Relaxed structures: SiBiSe3

In SiBiSe3, every Si atom was replaced by Ge or Sn. Each began in the structure of SiBiSe3, and the atoms and the lattice relaxed within its symmetry.

SiBiSe3 (R-3), relaxed in rev-vdW-DF2 (VASP) (doubtful: two programs disagree under rev-vdW-DF2):
{"group": "R-3", "cell": {"a": 6.833, "c": 20.303}, "sites": [["Bi", "6c", 0, 0, 0.1672], ["Se", "18f", 0.0024, 0.3223, 0.593], ["Si", "6c", 0, 0, 0.4432]]}

SiBiSe3 (R-3), relaxed in LDA (GPAW):
{"group": "R-3", "cell": {"a": 6.73, "c": 19.636}, "sites": [["Bi", "6c", 0, 0, 0.167], ["Se", "18f", 0.0018, 0.6783, 0.5947], ["Si", "6c", 0, 0, 0.4419]]}

SiBiSe3 (R-3), relaxed in optPBE-vdW (VASP):
{"group": "R-3", "cell": {"a": 6.904, "c": 20.964}, "sites": [["Bi", "6c", 0, 0, 0.1671], ["Se", "18f", 0.0021, 0.6817, 0.5904], ["Si", "6c", 0, 0, 0.4448]]}

GeBiSe3 (R-3), relaxed in rev-vdW-DF2 (VASP) (doubtful: two programs disagree under rev-vdW-DF2):
{"group": "R-3", "cell": {"a": 6.916, "c": 20.155}, "sites": [["Bi", "6c", 0, 0, 0.167], ["Ge", "6c", 0, 0, 0.4403], ["Se", "18f", 0.0005, 0.6654, 0.2614]]}

GeBiSe3 (R-3), relaxed in LDA (GPAW):
{"group": "R-3", "cell": {"a": 6.812, "c": 19.323}, "sites": [["Bi", "6c", 0, 0, 0.167], ["Ge", "6c", 0, 0, 0.4386], ["Se", "18f", 0.0003, 0.6657, 0.7361]]}

GeBiSe3 (R-3), relaxed in optPBE-vdW (VASP):
{"group": "R-3", "cell": {"a": 6.99, "c": 20.856}, "sites": [["Bi", "6c", 0, 0, 0.1669], ["Ge", "6c", 0, 0, 0.4418], ["Se", "18f", 0.001, 0.3315, 0.592]]}

SnBiSe3 (R-3), relaxed in LDA (GPAW):
{"group": "R-3", "cell": {"a": 6.955, "c": 19.578}, "sites": [["Bi", "6c", 0, 0, 0.1666], ["Se", "18f", 0.0035, 0.3586, 0.4015], ["Sn", "6c", 0, 0, 0.4312]]}

SnBiSe3 (R-3), relaxed in optPBE-vdW (VASP):
{"group": "R-3", "cell": {"a": 7.158, "c": 21.009}, "sites": [["Bi", "6c", 0, 0, 0.1673], ["Se", "18f", 0.0022, 0.6457, 0.4064], ["Sn", "6c", 0, 0, 0.4342]]}

GeBiSe3 (R-3), held on the lattice of SiBiSe3, relaxed in HSE06+D3 (VASP) (doubtful: two programs disagree under rev-vdW-DF2):
{"group": "R-3", "cell": {"a": 6.789, "c": 21.011}, "sites": [["Bi", "6c", 0, 0, 0.1668], ["Ge", "6c", 0, 0, 0.4432], ["Se", "18f", 0.0003, 0.3318, 0.5902]]}

GeBiSe3 (R-3), held on the lattice of SiBiSe3, relaxed in rev-vdW-DF2 (VASP) (doubtful: two programs disagree under rev-vdW-DF2):
{"group": "R-3", "cell": {"a": 6.833, "c": 20.303}, "sites": [["Bi", "6c", 0, 0, 0.1669], ["Ge", "6c", 0, 0, 0.4406], ["Se", "18f", 0.0006, 0.3327, 0.9285]]}

GeBiSe3 (R-3), held on the lattice of SiBiSe3, relaxed in LDA (GPAW):
{"group": "R-3", "cell": {"a": 6.73, "c": 19.635}, "sites": [["Bi", "6c", 0, 0, 0.1666], ["Ge", "6c", 0, 0, 0.4394], ["Se", "18f", 0.0001, 0.335, 0.4031]]}

GeBiSe3 (R-3), held on the lattice of SiBiSe3, relaxed in optPBE-vdW (VASP):
{"group": "R-3", "cell": {"a": 6.904, "c": 20.968}, "sites": [["Bi", "6c", 0, 0, 0.1669], ["Ge", "6c", 0, 0, 0.4421], ["Se", "18f", 0.0001, 0.3341, 0.7408]]}
